Relaxed structures from a DFT study of Nb on Al's site in a stack of amorphous Al2O3 between Mo(110) electrodes

They can include metastable forms and reference structures, such as a clean host or a free molecule. Learned potentials proposed many of the starting structures, and made any amorphous part.

A periodic cell (Al66Mo80O99), relaxed in r2SCAN:
245
Lattice="10.3305 0 0 -0.961 10.8722 0 0.2817 -0.5914 27.2371" pbc="T T T"
Mo 1.279 0.713 0.046
Mo 8.755 4.185 0.032
Mo 3.211 8.191 0.043
Mo 8.326 9.542 0.028
Mo 8.948 1.424 0.08
Mo 3.649 2.796 0.1
Mo 6.108 4.952 0.12
Mo 0.836 6.133 0.091
Mo 8.556 6.845 0.091
Mo 5.483 10.552 0.074
Mo 7.778 0.479 2.218
Mo 5.105 1.159 2.209
Mo 2.487 1.801 2.187
Mo -0.133 2.489 2.208
Mo 7.522 3.155 2.231
Mo 4.892 3.873 2.204
Mo 2.267 4.511 2.211
Mo -0.348 5.152 2.22
Mo 7.306 5.919 2.23
Mo 4.635 6.573 2.232
Mo 2.01 7.2 2.215
Mo -0.627 7.907 2.231
Mo 7.027 8.621 2.163
Mo 4.385 9.306 2.186
Mo 1.77 9.945 2.181
Mo -0.867 10.629 2.235
Mo 3.929 0.11 4.427
Mo 1.294 0.756 4.443
Mo 6.325 2.155 4.434
Mo 3.686 2.817 4.438
Mo 1.066 3.47 4.418
Mo 8.738 4.177 4.444
Mo 0.817 6.205 4.431
Mo 8.481 6.899 4.407
Mo 5.838 7.592 4.447
Mo 5.603 10.305 4.429
Mo 8.968 1.454 4.455
Mo 6.075 4.858 4.46
Mo 3.454 5.524 4.454
Mo 3.209 8.256 4.457
Mo 0.582 8.916 4.455
Mo 8.246 9.616 4.452
Mo -0.362 5.158 6.595
Mo 7.281 5.874 6.649
Mo 7.781 0.438 6.68
Mo 5.124 1.117 6.665
Mo 2.495 1.798 6.673
Mo -0.134 2.47 6.657
Mo 7.561 3.174 6.666
Mo 4.906 3.855 6.719
Mo 2.262 4.513 6.655
Mo 4.654 6.563 6.708
Mo 2.013 7.196 6.703
Mo -0.612 7.906 6.663
Mo 7.021 8.621 6.662
Mo 4.396 9.268 6.68
Mo 1.75 9.93 6.679
Mo -0.875 10.633 6.651
Mo 8.519 6.814 8.664
Mo 3.903 0.034 8.81
Mo 9.136 1.398 8.828
Mo 0.973 3.496 8.814
Mo 5.812 7.559 8.84
Mo 3.237 8.235 8.842
Mo 0.513 8.948 8.824
Mo 1.341 0.696 8.919
Mo 6.364 2.077 8.861
Mo 3.589 2.831 8.876
Mo 8.78 4.216 8.854
Mo 0.76 6.203 8.922
Mo 5.976 4.941 9.014
Mo 3.388 5.436 8.953
Mo 8.241 9.577 8.971
Mo 5.631 10.405 8.951
O 7.209 3.632 9.988
O 9.849 3.07 10.291
O 1.15 7.617 10.438
O 4.377 7.967 10.687
O 3.855 -0.02 11.02
Al 4.922 1.507 11.027
O 3.528 2.589 11.018
Al 7.796 0.557 11.092
O 1.136 1.001 11.094
O 3.254 5.618 11.053
Al 8.029 7.796 11.055
Al 9.391 10.433 11.136
O 5.69 4.921 11.274
Al 4.333 9.664 11.261
Al 2.797 4.028 11.638
Al 4.849 6.439 11.56
Al 7.029 3.906 11.78
O 6.63 7.266 11.949
Al 2.397 0.2 11.998
O 8.001 2.196 11.955
Al 9.762 3.337 12.121
O 8.586 4.735 12.136
Al 0.603 7.933 12.089
O 0.382 9.655 12.186
O 9.022 -0.142 12.324
O 9.285 7.346 12.412
O 1.149 3.948 12.46
O 5.531 1.232 12.66
O 3.741 9.531 12.972
O 3.499 3.866 13.323
O 4.592 6.94 13.319
Al 8.748 5.943 13.387
O 6.515 3.501 13.518
O 1.591 7.564 13.567
O 2.836 0.475 13.695
Al 7.732 2.225 13.736
Al 6.32 7.447 13.665
Al 3.343 8.082 13.847
Al 4.668 0.398 13.914
O 9.321 2.967 13.919
Al 7.854 10.316 14.015
Al 1.935 4.061 14.102
O 6.816 8.974 14.191
Al 4.937 3.564 14.269
O 7.356 6.212 14.439
O -0.3 5.516 14.549
O 7.751 0.757 14.689
O 10.38 -0.278 14.903
Al 0.999 6.621 15.01
Al 1.817 -0.04 15.075
O 2.37 5.528 15.074
O 4.562 2.083 15.166
O 1.123 3.144 15.27
O 5.141 5.012 15.279
O 4.369 10.45 15.308
Al 9.758 3.844 15.481
O 3.69 7.862 15.582
Al 3.88 6.097 15.823
O 1.704 9.48 15.861
Al 6.765 5.393 16.046
Al 6.886 -0.057 16.106
O 7.992 3.966 16.081
O 2.021 1.152 16.329
Al 9.824 0.017 16.618
Al 3.684 1.634 16.637
Al 3.499 9.503 16.614
O 7.418 9.903 16.622
O 0.58 7.097 16.661
O 9.831 1.758 17
O 6.56 6.871 17.025
Al 1.25 2.687 17.104
O 0.29 4.298 17.146
O 6.8 1.297 17.269
Al 0.883 8.719 17.337
Al 7.16 3.015 17.43
O 3.921 5.992 17.538
O 5.18 9.561 17.517
O -0.358 9.948 17.528
O 4.243 0.281 17.557
O 6.052 4.339 17.6
Al 6.679 8.524 17.574
O 3.08 2.886 17.751
Al 0.396 5.818 17.969
O 2.617 8.671 18.108
Al 5.686 0.306 18.661
Al 5.298 5.506 18.707
Al 3.268 7.1 18.688
Al 9.466 1.918 18.757
O 8.248 3.2 18.846
O 9.385 5.992 19.017
O 1.719 6.309 19.101
O 9.314 0.228 19.159
O 0.734 2.503 19.18
O 0.414 8.49 19.164
O 7.309 8.489 19.236
O 5.471 2.049 19.34
Al 3.952 2.928 19.297
Al -0.567 9.981 19.382
Al 8.333 4.806 19.628
O 4.824 7.15 19.573
Al 2.108 9.721 19.726
O 1.822 0.1 19.831
O 4.009 4.612 19.803
O 3.735 10.207 19.948
O 6.679 5.447 19.971
O 6.915 0.206 20.07
Al 7.382 10.009 20.332
Al 0.903 7.271 20.449
Al 1.535 1.695 20.518
Al 6.399 7.455 20.524
O 3.209 2.157 20.739
Al 6.51 1.836 20.876
O 1.776 8.75 21.148
O 9.054 9.793 21.099
O 9.081 4.582 21.287
O 8.152 2.028 21.378
Al 3.329 5.176 21.364
O 6.259 9.028 21.391
Al 4.771 10.043 21.371
O 5.702 3.321 21.608
O 2.126 6.4 21.61
O -0.366 7.408 21.685
O 0.57 2.07 21.995
Al 6.225 4.987 21.973
O 7.287 6.562 21.979
O 5.442 0.851 22.145
Al 9.337 2.99 22.081
O 4.719 5.92 22.125
Al 4.211 2.502 22.232
Al 8.974 6.109 22.174
O 2.99 3.882 22.536
Al 2.577 7.914 22.521
O 3.968 8.976 22.547
Al -0.405 9.077 22.545
O 1.397 -0.263 23.421
O 8.432 8.894 23.639
Al 0.691 1.337 23.671
O 1.19 8.308 23.728
O 9.23 3.507 23.769
O 6.155 4.711 23.805
O 8.926 6.135 23.923
Al 5.5 0.72 24.036
O 4.378 2.198 23.985
Al 4.801 6.001 23.959
O 5.792 10.247 23.991
O 9.302 0.967 24.073
O 3.351 7.166 24.125
O 5.892 7.414 24.074
Al 2.389 3.978 24.227
Al 7.639 7.346 24.176
Al 4.67 8.79 24.233
Al 7.522 10.288 24.262
O 1.168 5.313 24.405
O 6.709 1.968 24.729
O 1.5 2.527 24.692
O 3.331 10.271 24.718
Al 1.502 9.89 24.762
Al 5.453 3.418 24.883
O 3.899 4.683 24.925
Al 9.761 4.862 24.907
Al 8.455 2.374 24.97
Al 1.714 6.984 24.967
O 7.783 7.444 25.982
O 7.534 10.151 26.021
O 4.946 8.477 26.062
Mo 4.163 -0.371 27.099
Mo 1.298 2.808 27.064
Mo 3.767 4.979 27.143
Mo 6.573 1.69 27.189
Mo 6.112 7.034 27.228
Mo 0.872 8.364 27.234
